Relaxed point defects in Hg3ZnSe4 (I-42m)

Each is one defect in a periodic cell, named by the atoms that it adds and removes. Nearby atoms may have rearranged, and its site needn't be the most stable one. Unless it was free, the lattice is the bulk crystal's, which may come from another functional.

Se in place of one Hg atom (Hg17Se25Zn6, charge +1, atomic moments summing to 0.7 μB), relaxed in r2SCAN:
48
Lattice="3.0259 -9.0776 -6.0385 3.0259 9.0776 -6.0385 9.0776 -3.0259 6.0385" pbc="T T T"
Hg 6.038 -3.048 -9.052
Se 6.302 2.731 -8.71
Se 4.399 -4.443 -7.5
Se 7.661 -1.613 -7.497
Se 4.455 1.553 -7.409
Hg 6.053 -5.942 -6.067
Zn 9.065 -3.02 -6.053
Zn 9.075 3 -6.029
Hg 6.135 -0.092 -5.934
Hg 5.879 6.179 -5.914
Se 10.478 -1.564 -4.659
Se 4.489 -7.672 -4.639
Se 13.732 -4.454 -4.633
Se 7.681 -4.445 -4.598
Se 4.387 -1.601 -4.619
Se 7.664 1.599 -4.591
Se 4.441 4.412 -4.592
Hg 6.047 -2.999 -3.108
Hg 12.067 -3.033 -3.149
Hg 6.118 -9.11 -3.022
Hg 9.135 -6.059 -2.996
Hg 9.078 -0.038 -2.978
Hg 3.02 0.06 -3.026
Hg 6.073 2.998 -2.984
Hg 9.103 5.998 -2.978
Se 1.387 -1.374 -1.464
Se 10.689 1.452 -1.471
Se 10.654 -10.644 -1.432
Se 7.46 -7.446 -1.447
Se 4.555 -4.635 -1.4
Se 10.694 -4.562 -1.447
Se 7.412 -1.44 -1.436
Se 4.593 1.44 -1.405
Se 7.461 4.625 -1.41
Zn 12.07 -6.032 -0.053
Hg 9.092 -8.99 0.031
Hg 9.03 -3.023 0.016
Zn 6.022 0.007 -0.018
Zn 12.076 0.068 -0.031
Hg 9.082 3.01 0.001
Se 10.756 -7.481 1.405
Se 7.461 -4.655 1.421
Se 4.663 -1.463 1.412
Se 10.692 -1.408 1.368
Se 7.457 1.412 1.404
Hg 9.164 -6.096 2.946
Hg 9.064 -0.032 2.971
Zn 9.025 -3.002 5.997

Zn in place of one Se atom (Hg18Se23Zn7, charge -4), loosely relaxed in r2SCAN:
48
Lattice="3.0259 -9.0776 -6.0385 3.0259 9.0776 -6.0385 9.0776 -3.0259 6.0385" pbc="T T T"
Hg 6.107 -2.836 -9.028
Hg 5.903 2.418 -8.925
Se 4.488 -4.283 -7.512
Se 7.833 -1.57 -7.452
Se 4.199 1.419 -7.05
Hg 5.619 -6.638 -6.253
Zn 9.005 -3.092 -5.959
Hg 6.189 -0.115 -6.012
Hg 12.299 0.013 -5.804
Se 7.542 -4.628 -4.774
Se 13.849 -4.236 -4.702
Zn 4.156 -7.825 -4.606
Se 4.487 -1.657 -4.597
Se 10.517 -1.627 -4.59
Se 7.741 1.634 -4.618
Se 4.427 4.552 -4.615
Hg 5.992 -8.434 -3.086
Hg 8.943 -6.054 -3.064
Hg 6.039 -3.276 -3.062
Hg 3.091 0.005 -3.056
Hg 6.091 3.113 -3.098
Hg 12.161 -3.02 -3
Hg 9.119 0.013 -2.983
Se 10.593 -10.603 -1.557
Se 4.802 1.383 -1.553
Se 10.658 -4.639 -1.478
Se 7.473 -1.507 -1.512
Se 1.436 -1.449 -1.507
Se 4.572 -4.778 -1.444
Se 10.704 1.458 -1.387
Se 7.481 4.664 -1.401
Se 7.677 -7.428 -1.186
Hg 3.185 -3.007 -0.053
Zn 6.082 -0.098 -0.069
Zn 6.123 -5.978 0.007
Zn 12.086 -6.005 -0.041
Hg 9.106 -3.027 -0.026
Hg 9.162 3.145 0.108
Zn 11.983 0.054 0.185
Se 7.422 1.462 1.338
Se 4.584 -1.313 1.399
Se 10.902 -7.444 1.521
Se 7.477 -4.581 1.477
Se 10.549 -1.379 1.561
Hg 9.135 -6.121 2.915
Hg 5.914 -2.962 2.928
Hg 9.01 0.245 3.069
Zn 9.097 -2.909 5.691
